Relaxed structures from a DFT study of HCO adsorbed on Si-terminated PtSi(011) (axes b < a < c)

They can include metastable forms and reference structures, such as a clean host or a free molecule. Learned potentials proposed many of the starting structures, and made any amorphous part.

A slab (CHOPt48Si48), relaxed in rev-vdW-DF2 with the first 48 atoms held:
99
Lattice="13.2958 0 0 -5.9615 11.8844 0 0 0 25" pbc="T T F"
Si 6.135 1.099 6
Si 12.101 1.52 6
Si 1.321 4.07 6
Si 7.286 4.491 6
Si -3.494 7.041 6
Si 2.472 7.462 6
Si 4.988 10.012 6
Si -2.342 10.433 6
Pt 3.877 0.831 6.859
Pt 8.06 2.352 6.859
Pt -0.938 3.802 6.859
Pt 3.245 5.323 6.859
Pt 7.544 6.773 6.859
Pt -1.569 8.294 6.859
Pt 2.729 9.744 6.859
Pt 6.912 11.265 6.859
Pt 10.164 0.376 7.21
Pt 1.167 1.826 7.21
Pt 5.35 3.347 7.21
Pt 9.648 4.797 7.21
Pt 0.535 6.318 7.21
Pt 4.834 7.768 7.21
Pt -4.279 9.289 7.21
Pt 0.019 10.739 7.21
Si 7.906 0.108 8.069
Si 10.422 2.658 8.069
Si 3.091 3.079 8.069
Si 5.607 5.629 8.069
Si -1.723 6.051 8.069
Si 0.793 8.601 8.069
Si 6.758 9.022 8.069
Si -4.021 11.572 8.069
Si 4.608 0.151 9.099
Si 7.124 2.701 9.099
Si -0.206 3.122 9.099
Si 2.31 5.672 9.099
Si 8.275 6.093 9.099
Si -2.505 8.643 9.099
Si 3.461 9.065 9.099
Si 5.977 11.615 9.099
Pt 0.567 0.984 9.958
Pt 4.866 2.433 9.958
Pt 9.049 3.955 9.958
Pt 0.051 5.405 9.958
Pt 4.234 6.926 9.958
Pt 8.533 8.376 9.958
Pt -0.58 9.897 9.958
Pt 3.719 11.347 9.958
Pt 6.962 0.469 10.256
Pt 11.174 1.963 10.258
Pt 2.109 3.447 10.285
Pt 6.354 4.925 10.294
Pt -2.675 6.422 10.269
Pt 1.545 7.912 10.267
Pt 5.812 9.389 10.272
Pt -3.279 10.866 10.267
Si 2.874 1.298 11.014
Si 8.946 1.64 11.128
Si -1.983 4.275 11.105
Si 4.127 4.615 11.128
Si 6.515 7.243 11.126
Si -0.684 7.578 11.128
Si 1.716 10.209 11.114
Si 7.791 10.551 11.153
Si -0.452 1.24 12.283
Si 5.573 1.627 12.269
Si 8.005 4.195 12.313
Si 0.709 4.669 12.269
Si 3.27 7.195 12.293
Si 9.183 7.587 12.292
Si -1.558 10.084 12.255
Si 4.424 10.583 12.298
Pt 3.613 0.379 13.033
Pt 1.509 2.514 12.989
Pt 10.001 5.412 13.035
Pt 0.929 6.944 13.049
Pt 0.427 11.317 13.02
Pt 10.543 0.989 13.072
Pt 5.25 8.429 13.057
Pt -3.908 9.857 13.103
Pt 7.849 1.902 13.219
Pt -1.266 3.426 13.18
Pt 5.678 3.876 13.207
Pt 3.051 4.923 13.207
Pt 7.214 6.35 13.211
Pt -1.791 7.843 13.217
Pt 2.461 9.346 13.199
Pt 6.762 10.896 13.296
Si 3.697 2.637 14.077
Si 1.453 0.202 14.156
Si 9.77 3.171 14.171
Si -1.004 5.696 14.166
Si 4.953 6.152 14.189
Si 7.481 8.644 14.175
Si 0.168 9.085 14.155
Si 2.678 11.625 14.173
C 1.613 1.849 15.107
O 2.894 2.241 15.551
H 0.82 2.266 15.738

A slab (CHOPt48Si48), relaxed in rev-vdW-DF2 with the first 48 atoms held:
99
Lattice="13.2958 0 0 -5.9615 11.8844 0 0 0 25" pbc="T T F"
Si 6.135 1.099 6
Si 12.101 1.52 6
Si 1.321 4.07 6
Si 7.286 4.491 6
Si -3.494 7.041 6
Si 2.472 7.462 6
Si 4.988 10.012 6
Si -2.342 10.433 6
Pt 3.877 0.831 6.859
Pt 8.06 2.352 6.859
Pt -0.938 3.802 6.859
Pt 3.245 5.323 6.859
Pt 7.544 6.773 6.859
Pt -1.569 8.294 6.859
Pt 2.729 9.744 6.859
Pt 6.912 11.265 6.859
Pt 10.164 0.376 7.21
Pt 1.167 1.826 7.21
Pt 5.35 3.347 7.21
Pt 9.648 4.797 7.21
Pt 0.535 6.318 7.21
Pt 4.834 7.768 7.21
Pt -4.279 9.289 7.21
Pt 0.019 10.739 7.21
Si 7.906 0.108 8.069
Si 10.422 2.658 8.069
Si 3.091 3.079 8.069
Si 5.607 5.629 8.069
Si -1.723 6.051 8.069
Si 0.793 8.601 8.069
Si 6.758 9.022 8.069
Si -4.021 11.572 8.069
Si 4.608 0.151 9.099
Si 7.124 2.701 9.099
Si -0.206 3.122 9.099
Si 2.31 5.672 9.099
Si 8.275 6.093 9.099
Si -2.505 8.643 9.099
Si 3.461 9.065 9.099
Si 5.977 11.615 9.099
Pt 0.567 0.984 9.958
Pt 4.866 2.433 9.958
Pt 9.049 3.955 9.958
Pt 0.051 5.405 9.958
Pt 4.234 6.926 9.958
Pt 8.533 8.376 9.958
Pt -0.58 9.897 9.958
Pt 3.719 11.347 9.958
Pt 6.953 0.457 10.255
Pt 11.196 1.974 10.252
Pt 2.136 3.445 10.268
Pt 6.355 4.942 10.259
Pt -2.686 6.404 10.286
Pt 1.543 7.91 10.261
Pt 5.798 9.379 10.258
Pt -3.267 10.884 10.264
Si 8.928 1.667 11.034
Si 2.836 1.303 11.12
Si -1.96 4.275 11.132
Si 4.12 4.62 11.118
Si 6.513 7.24 11.127
Si -0.689 7.579 11.131
Si 7.799 10.542 11.113
Si 1.714 10.196 11.164
Si -0.403 1.226 12.271
Si 5.483 1.625 12.258
Si 8.013 4.175 12.287
Si 0.719 4.644 12.286
Si 3.22 7.212 12.311
Si 9.211 7.541 12.302
Si -1.595 10.105 12.294
Si 4.401 10.53 12.281
Pt 10.561 0.965 12.91
Pt 5.685 3.951 13.024
Pt -3.908 9.87 13.037
Pt 0.375 11.287 13.023
Pt 7.76 1.856 13.096
Pt 1.535 2.445 13.056
Pt 9.986 5.312 13.149
Pt 0.922 6.955 13.057
Pt 5.222 8.365 13.059
Pt 3.556 0.411 13.195
Pt -1.207 3.426 13.224
Pt 3.008 4.891 13.199
Pt 7.244 6.357 13.209
Pt -1.809 7.795 13.218
Pt 6.71 10.807 13.192
Pt 2.47 9.411 13.317
Si 3.797 2.712 14.147
Si 9.805 2.988 14.051
Si 0.139 9.092 14.138
Si 1.294 0.169 14.171
Si -0.971 5.689 14.195
Si 4.957 6.106 14.159
Si 7.499 8.651 14.168
Si 2.796 11.785 14.244
C 8.269 1.436 15.279
O 9.183 2.464 15.554
H 7.459 1.417 16.018

A slab (CHOPt48Si48), relaxed in rev-vdW-DF2 with the first 48 atoms held:
99
Lattice="13.2958 0 0 -5.9615 11.8844 0 0 0 25" pbc="T T F"
Si 6.135 1.099 6
Si 12.101 1.52 6
Si 1.321 4.07 6
Si 7.286 4.491 6
Si -3.494 7.041 6
Si 2.472 7.462 6
Si 4.988 10.012 6
Si -2.342 10.433 6
Pt 3.877 0.831 6.859
Pt 8.06 2.352 6.859
Pt -0.938 3.802 6.859
Pt 3.245 5.323 6.859
Pt 7.544 6.773 6.859
Pt -1.569 8.294 6.859
Pt 2.729 9.744 6.859
Pt 6.912 11.265 6.859
Pt 10.164 0.376 7.21
Pt 1.167 1.826 7.21
Pt 5.35 3.347 7.21
Pt 9.648 4.797 7.21
Pt 0.535 6.318 7.21
Pt 4.834 7.768 7.21
Pt -4.279 9.289 7.21
Pt 0.019 10.739 7.21
Si 7.906 0.108 8.069
Si 10.422 2.658 8.069
Si 3.091 3.079 8.069
Si 5.607 5.629 8.069
Si -1.723 6.051 8.069
Si 0.793 8.601 8.069
Si 6.758 9.022 8.069
Si -4.021 11.572 8.069
Si 4.608 0.151 9.099
Si 7.124 2.701 9.099
Si -0.206 3.122 9.099
Si 2.31 5.672 9.099
Si 8.275 6.093 9.099
Si -2.505 8.643 9.099
Si 3.461 9.065 9.099
Si 5.977 11.615 9.099
Pt 0.567 0.984 9.958
Pt 4.866 2.433 9.958
Pt 9.049 3.955 9.958
Pt 0.051 5.405 9.958
Pt 4.234 6.926 9.958
Pt 8.533 8.376 9.958
Pt -0.58 9.897 9.958
Pt 3.719 11.347 9.958
Pt 11.199 1.976 10.231
Pt 6.957 0.458 10.264
Pt 2.133 3.441 10.268
Pt 6.354 4.944 10.258
Pt -2.684 6.405 10.292
Pt 1.546 7.912 10.265
Pt 5.797 9.377 10.259
Pt -3.266 10.882 10.264
Si 8.932 1.677 11.05
Si 2.838 1.299 11.12
Si -1.973 4.271 11.136
Si 4.116 4.621 11.113
Si 6.512 7.239 11.128
Si -0.685 7.577 11.132
Si 7.8 10.539 11.111
Si 1.701 10.195 11.161
Si -0.405 1.215 12.263
Si 5.476 1.62 12.27
Si 8.024 4.181 12.279
Si 0.712 4.633 12.288
Si 3.224 7.202 12.307
Si 9.211 7.53 12.304
Si -1.584 10.098 12.295
Si 4.412 10.52 12.288
Pt 10.55 0.972 12.872
Pt 5.675 3.958 13.005
Pt -3.902 9.861 13.033
Pt 7.723 1.892 13.112
Pt 1.533 2.434 13.056
Pt 0.924 6.949 13.054
Pt 5.218 8.358 13.069
Pt 0.375 11.29 13.089
Pt 3.56 0.404 13.196
Pt -1.214 3.412 13.219
Pt 3 4.884 13.195
Pt 9.975 5.293 13.179
Pt 7.244 6.355 13.212
Pt -1.812 7.779 13.214
Pt 6.713 10.796 13.192
Pt 2.462 9.412 13.322
Si 9.821 2.965 14.143
Si 2.709 11.776 14.103
Si 1.297 0.159 14.163
Si 3.794 2.714 14.152
Si -0.968 5.68 14.193
Si 4.953 6.095 14.163
Si 7.506 8.644 14.168
Si 0.127 9.062 14.165
C 8.532 2.055 15.216
O 8.811 0.723 15.604
H 7.851 2.553 15.914

A slab (CHOPt48Si48), relaxed in rev-vdW-DF2 with the first 48 atoms held:
99
Lattice="13.2958 0 0 -5.9615 11.8844 0 0 0 25" pbc="T T F"
Si 6.135 1.099 6
Si 12.101 1.52 6
Si 1.321 4.07 6
Si 7.286 4.491 6
Si -3.494 7.041 6
Si 2.472 7.462 6
Si 4.988 10.012 6
Si -2.342 10.433 6
Pt 3.877 0.831 6.859
Pt 8.06 2.352 6.859
Pt -0.938 3.802 6.859
Pt 3.245 5.323 6.859
Pt 7.544 6.773 6.859
Pt -1.569 8.294 6.859
Pt 2.729 9.744 6.859
Pt 6.912 11.265 6.859
Pt 10.164 0.376 7.21
Pt 1.167 1.826 7.21
Pt 5.35 3.347 7.21
Pt 9.648 4.797 7.21
Pt 0.535 6.318 7.21
Pt 4.834 7.768 7.21
Pt -4.279 9.289 7.21
Pt 0.019 10.739 7.21
Si 7.906 0.108 8.069
Si 10.422 2.658 8.069
Si 3.091 3.079 8.069
Si 5.607 5.629 8.069
Si -1.723 6.051 8.069
Si 0.793 8.601 8.069
Si 6.758 9.022 8.069
Si -4.021 11.572 8.069
Si 4.608 0.151 9.099
Si 7.124 2.701 9.099
Si -0.206 3.122 9.099
Si 2.31 5.672 9.099
Si 8.275 6.093 9.099
Si -2.505 8.643 9.099
Si 3.461 9.065 9.099
Si 5.977 11.615 9.099
Pt 0.567 0.984 9.958
Pt 4.866 2.433 9.958
Pt 9.049 3.955 9.958
Pt 0.051 5.405 9.958
Pt 4.234 6.926 9.958
Pt 8.533 8.376 9.958
Pt -0.58 9.897 9.958
Pt 3.719 11.347 9.958
Pt 6.953 0.473 10.265
Pt 11.173 1.967 10.265
Pt 2.141 3.441 10.261
Pt 6.363 4.939 10.264
Pt -2.686 6.42 10.265
Pt 1.548 7.913 10.268
Pt 5.808 9.386 10.267
Pt -3.266 10.881 10.264
Si 2.848 1.299 11.12
Si 8.941 1.639 11.126
Si -1.974 4.273 11.094
Si 4.132 4.609 11.122
Si 6.515 7.24 11.118
Si -0.693 7.594 11.11
Si 1.699 10.217 11.125
Si 7.8 10.55 11.118
Si -0.421 1.209 12.28
Si 5.545 1.645 12.293
Si 8.062 4.185 12.296
Si 0.734 4.603 12.288
Si 3.237 7.163 12.285
Si 9.216 7.576 12.282
Si -1.569 10.146 12.29
Si 4.39 10.549 12.291
Pt 10.547 0.968 13.041
Pt 5.733 3.955 13.046
Pt 0.899 6.916 13.033
Pt 5.224 8.362 13.045
Pt -3.897 9.886 13.042
Pt 1.55 2.423 13.051
Pt 10.038 5.39 13.08
Pt 0.41 11.346 13.054
Pt 3.581 0.425 13.198
Pt 7.85 1.898 13.215
Pt -1.237 3.385 13.163
Pt 3.03 4.871 13.205
Pt 7.264 6.367 13.193
Pt -1.785 7.864 13.209
Pt 2.434 9.329 13.197
Pt 6.698 10.805 13.2
Si -0.998 5.694 14.083
Si 1.305 0.16 14.161
Si 3.824 2.714 14.163
Si 9.8 3.14 14.156
Si 4.977 6.113 14.154
Si 7.495 8.655 14.166
Si 0.156 9.077 14.155
Si 2.68 11.623 14.174
C -0.854 5.454 16.009
H -1.682 4.833 16.455
O 0.015 5.937 16.695
